Relaxed surfaces of SnCaF6 (P42/mcm)

Miller indices refer to the conventional cell with roughly a = 4.9 Å, c = 8.9 Å. A slab's termination, or an adsorbate's site, needn't be the most stable one. Unless it was free, the lattice is the bulk crystal's, which may come from another functional.

A (102) slab (8 Ca, 48 F and 8 Sn atoms), relaxed in r2SCAN+rVV10:
64
Lattice="4.9738 0 0 0 13.0706 0 0 0 27.8039" pbc="T T F"
F 0.748 3.545 7.791
F 4.226 10.08 7.791
F 3.27 1.609 7.858
F 1.704 8.144 7.858
F 0.553 0.781 8.738
F 4.421 7.317 8.738
Sn 4.602 2.557 8.982
Sn 0.372 9.092 8.982
F 3.499 4.21 9.203
Ca 2.523 6.314 9.227
F 1.475 10.746 9.203
Ca 2.45 12.849 9.227
F 3.41 1.632 10.332
F 1.564 8.168 10.332
F 0.883 2.742 10.516
F 0.948 5.396 10.541
F 4.091 9.278 10.516
F 4.026 11.932 10.541
F 1.384 0.066 11.392
F 3.59 6.602 11.392
F 3.946 3.907 11.927
F 1.027 10.442 11.927
Ca 2.367 2.319 12.245
Ca 2.607 8.854 12.245
Sn 0.042 5.521 12.287
Sn 4.932 12.057 12.287
F 3.839 0.573 12.648
F 1.134 7.108 12.648
F 1.439 4.38 13.142
F 3.534 10.915 13.142
F 0.953 1.638 13.824
F 4.021 8.173 13.824
F 4.021 5.577 13.98
F 0.953 12.112 13.98
F 3.534 2.835 14.662
F 1.439 9.37 14.662
F 3.839 0.106 15.156
F 1.134 6.642 15.156
Sn 4.932 1.693 15.517
Sn 0.042 8.229 15.517
Ca 2.607 4.896 15.559
Ca 2.367 11.431 15.559
F 1.027 3.308 15.877
F 3.946 9.843 15.877
F 1.384 0.613 16.412
F 3.59 7.148 16.412
F 4.026 1.818 17.263
F 4.091 4.472 17.288
F 0.948 8.354 17.263
F 0.883 11.008 17.288
F 1.564 5.582 17.472
F 3.41 12.118 17.472
Ca 2.45 0.901 18.577
F 1.475 3.004 18.601
Ca 2.523 7.436 18.577
F 3.499 9.54 18.601
Sn 0.372 4.658 18.822
Sn 4.602 11.193 18.822
F 4.421 6.433 19.066
F 0.553 12.969 19.066
F 1.704 5.606 19.945
F 3.27 12.141 19.945
F 4.226 3.67 20.013
F 0.748 10.205 20.013

A (102) slab (8 Ca, 48 F and 8 Sn atoms), relaxed in r2SCAN+rVV10 with the first 24 atoms held:
64
Lattice="4.9738 0 0 0 13.0706 0 0 0 28.0473" pbc="T T F"
F 1.027 2.824 12.069
F 3.946 9.359 12.069
Ca 2.487 1.197 12.41
Sn 0 4.465 12.41
Ca 2.487 7.732 12.41
Sn 0 11 12.41
F 3.946 6.105 12.752
F 1.027 12.641 12.752
F 3.562 3.39 13.326
F 1.412 9.925 13.326
F 3.946 0.602 13.963
F 1.027 7.138 13.963
F 1.027 4.542 14.084
F 3.946 11.077 14.084
F 1.412 1.754 14.721
F 3.562 8.289 14.721
F 3.946 5.574 15.296
F 1.027 12.109 15.296
Sn 0 0.679 15.637
Ca 2.487 3.947 15.637
Sn 0 7.215 15.637
Ca 2.487 10.482 15.637
F 3.946 2.32 15.978
F 1.027 8.855 15.978
F 1.002 1.348 7.503
F 3.972 7.883 7.503
F 3.712 3.075 8.395
F 1.262 9.61 8.395
F 3.952 0.048 8.706
F 1.022 6.584 8.706
Sn 0.013 1.731 9.093
Sn 4.961 8.266 9.093
Ca 2.529 5.058 9.292
Ca 2.445 11.594 9.292
F 1.162 3.32 9.477
F 3.811 9.855 9.477
F 1.372 0.574 10.096
F 3.602 7.109 10.096
F 3.996 4.36 10.736
F 0.978 10.896 10.736
F 3.964 1.717 10.793
F 1.01 8.252 10.793
F 1.435 5.519 11.489
F 3.539 12.055 11.489
F 1.435 6.16 16.558
F 3.539 12.695 16.558
F 0.978 0.784 17.311
F 1.01 3.428 17.254
F 3.996 7.319 17.311
F 3.964 9.963 17.254
F 3.602 4.57 17.952
F 1.372 11.106 17.952
F 3.811 1.824 18.57
F 1.162 8.359 18.57
Ca 2.445 0.086 18.755
Ca 2.529 6.621 18.755
Sn 4.961 3.414 18.954
Sn 0.013 9.949 18.954
F 1.022 5.096 19.341
F 3.952 11.631 19.341
F 1.262 2.069 19.653
F 3.712 8.604 19.653
F 3.972 3.796 20.544
F 1.002 10.332 20.544

A (112) slab (8 Ca, 48 F and 8 Sn atoms), relaxed in r2SCAN+rVV10 with the first 28 atoms held:
64
Lattice="7.034 0 0 0 11.0166 0 0 0 27.0675" pbc="T T F"
F 1.453 1.015 11.335
F 5.581 1.015 11.335
F 0 9.879 11.437
F 3.517 9.489 11.907
Sn 0 2.034 12.18
F 1.52 7.543 12.18
Sn 3.517 7.543 12.18
F 5.514 7.543 12.18
F 3.517 5.596 12.453
F 0 5.206 12.924
F 1.453 3.053 13.026
F 5.581 3.053 13.026
F 3.517 1.064 13.35
Ca 3.517 3.666 13.534
Ca 0 9.174 13.534
F 0 0.759 13.717
F 2.064 9.786 14.042
F 4.97 9.786 14.042
F 3.517 7.634 14.144
F 0 7.244 14.614
Sn 0 5.297 14.887
F 1.997 5.297 14.887
F 5.037 5.297 14.887
Sn 3.517 10.805 14.887
F 0 3.351 15.16
F 3.517 2.96 15.63
F 2.064 0.808 15.732
F 4.97 0.808 15.732
F 0 9.703 7.523
F 3.517 5.372 7.807
Ca 0 2.912 8.545
F 2.185 3.03 8.567
F 4.849 3.03 8.567
F 0 0.878 9.079
Sn 3.517 4.328 9.391
Sn 0 9.894 9.419
F 0 7.916 9.602
F 1.965 10.112 9.558
F 5.069 10.112 9.558
F 1.825 5.159 10.062
F 5.209 5.159 10.062
F 3.517 7.222 10.288
Ca 3.517 0.324 10.739
F 0 3.342 10.688
F 3.517 3.118 10.968
Ca 0 6.207 10.955
Ca 3.517 6.633 16.112
F 0 9.721 16.1
Ca 0 1.499 16.329
F 3.517 9.497 16.379
F 0 5.618 16.779
F 1.692 7.681 17.006
F 5.342 7.681 17.006
F 1.552 2.728 17.509
F 5.482 2.728 17.509
F 3.517 4.924 17.465
Sn 3.517 2.946 17.648
Sn 0 8.512 17.676
F 3.517 0.945 17.988
F 1.332 9.809 18.501
F 5.702 9.809 18.501
Ca 3.517 9.928 18.523
F 0 7.468 19.261
F 3.517 3.137 19.544

A (001) slab (8 Ca, 48 F and 8 Sn atoms), relaxed in r2SCAN+rVV10:
64
Lattice="7.034 0 0 0 7.034 0 0 0 31.9774" pbc="T T F"
F 1.338 0 8.109
Ca 3.517 0 8.08
F 5.696 0 8.109
F 2.192 3.517 8.088
F 4.842 3.517 8.088
Sn 3.517 3.517 9.49
Sn 0 0 9.607
F 3.517 1.494 9.636
F 3.517 5.54 9.636
F 0 1.941 9.726
F 0 5.093 9.726
F 1.556 0 10.831
F 5.478 0 10.831
F 2.105 3.517 10.852
F 4.929 3.517 10.852
Ca 0 3.517 11.524
Ca 3.517 0 11.924
F 0 1.445 12.483
F 0 5.589 12.483
F 3.517 2.098 12.554
F 3.517 4.936 12.554
Sn 0 0 13.814
F 1.997 0 13.831
F 5.037 0 13.831
F 1.526 3.517 13.902
Sn 3.517 3.517 13.907
F 5.508 3.517 13.902
F 0 1.428 15.158
F 3.517 2.039 15.207
F 3.517 4.995 15.207
F 0 5.606 15.158
Ca 0 3.517 15.866
Ca 3.517 0 16.111
F 1.428 0 16.819
F 5.606 0 16.819
F 2.039 3.517 16.77
F 4.995 3.517 16.77
F 3.517 1.526 18.076
F 0 1.997 18.146
Sn 3.517 3.517 18.071
F 0 5.037 18.146
F 3.517 5.508 18.076
Sn 0 0 18.163
F 2.098 3.517 19.423
F 4.936 3.517 19.423
F 1.445 0 19.494
F 5.589 0 19.494
Ca 0 3.517 20.054
Ca 3.517 0 20.454
F 0 1.556 21.146
F 3.517 2.105 21.125
F 3.517 4.929 21.125
F 0 5.478 21.146
F 1.941 0 22.252
F 5.093 0 22.252
F 1.494 3.517 22.341
F 5.54 3.517 22.341
Sn 0 0 22.371
Sn 3.517 3.517 22.488
F 0 1.338 23.868
F 3.517 2.192 23.889
Ca 0 3.517 23.898
F 3.517 4.842 23.889
F 0 5.696 23.868

A (102) slab (12 Ca, 72 F and 12 Sn atoms), relaxed in r2SCAN+rVV10 with the first 32 atoms held:
96
Lattice="4.9738 0 0 0 13.0706 0 0 0 34.2567" pbc="T T F"
F 3.946 5.577 13.963
F 1.027 12.112 13.963
F 3.562 2.789 14.599
F 1.412 9.325 14.599
F 3.946 0.074 15.174
F 1.027 6.609 15.174
Sn 0 1.715 15.515
Ca 2.487 4.982 15.515
Sn 0 8.25 15.515
Ca 2.487 11.518 15.515
F 1.027 3.355 15.856
F 3.946 9.891 15.856
F 1.412 0.64 16.431
F 3.562 7.175 16.431
F 3.946 4.388 17.067
F 1.027 10.923 17.067
F 3.946 1.792 17.189
F 1.027 8.327 17.189
F 1.412 5.539 17.826
F 3.562 12.075 17.826
F 1.027 2.824 18.4
F 3.946 9.359 18.4
Ca 2.487 1.197 18.742
Sn 0 4.465 18.742
Ca 2.487 7.732 18.742
Sn 0 11 18.742
F 3.946 6.105 19.083
F 1.027 12.641 19.083
F 3.562 3.39 19.658
F 1.412 9.925 19.658
F 3.946 0.602 20.294
F 1.027 7.138 20.294
F 0.778 3.598 7.829
F 4.196 10.133 7.829
F 3.307 1.637 7.865
F 1.667 8.172 7.865
F 0.594 0.826 8.746
F 4.38 7.362 8.746
Sn 4.624 2.591 8.999
Sn 0.35 9.127 8.999
F 3.501 4.235 9.197
Ca 2.495 6.33 9.223
F 1.473 10.771 9.197
Ca 2.479 12.865 9.223
F 3.434 1.648 10.34
F 1.539 8.183 10.34
F 0.896 2.775 10.542
F 0.925 5.426 10.549
F 4.078 9.311 10.542
F 4.048 11.961 10.549
F 1.41 0.094 11.393
F 3.564 6.63 11.393
F 3.919 3.935 11.895
F 1.055 10.47 11.895
Ca 2.393 2.327 12.258
Sn 0.008 5.541 12.289
Ca 2.581 8.862 12.258
Sn 4.966 12.076 12.289
F 3.867 0.581 12.672
F 1.107 7.116 12.672
F 1.397 4.398 13.16
F 3.576 10.933 13.16
F 1.004 1.628 13.832
F 3.97 8.163 13.832
F 1.004 4.551 20.425
F 3.97 11.087 20.425
F 1.397 1.781 21.096
F 3.576 8.317 21.096
F 3.867 5.598 21.585
F 1.107 12.134 21.585
Sn 0.008 0.639 21.967
Ca 2.393 3.852 21.999
Sn 4.966 7.174 21.967
Ca 2.581 10.388 21.999
F 3.919 2.245 22.362
F 1.055 8.78 22.362
F 1.41 6.085 22.864
F 3.564 12.62 22.864
F 0.925 0.753 23.708
F 0.896 3.404 23.715
F 4.048 7.289 23.708
F 4.078 9.939 23.715
F 3.434 4.531 23.917
F 1.539 11.067 23.917
Ca 2.479 6.385 25.034
Ca 2.495 12.92 25.034
F 3.501 1.944 25.059
F 1.473 8.479 25.059
Sn 4.624 3.588 25.258
Sn 0.35 10.123 25.258
F 0.594 5.353 25.51
F 4.38 11.888 25.51
F 0.778 2.581 26.428
F 3.307 4.543 26.392
F 4.196 9.117 26.428
F 1.667 11.078 26.392
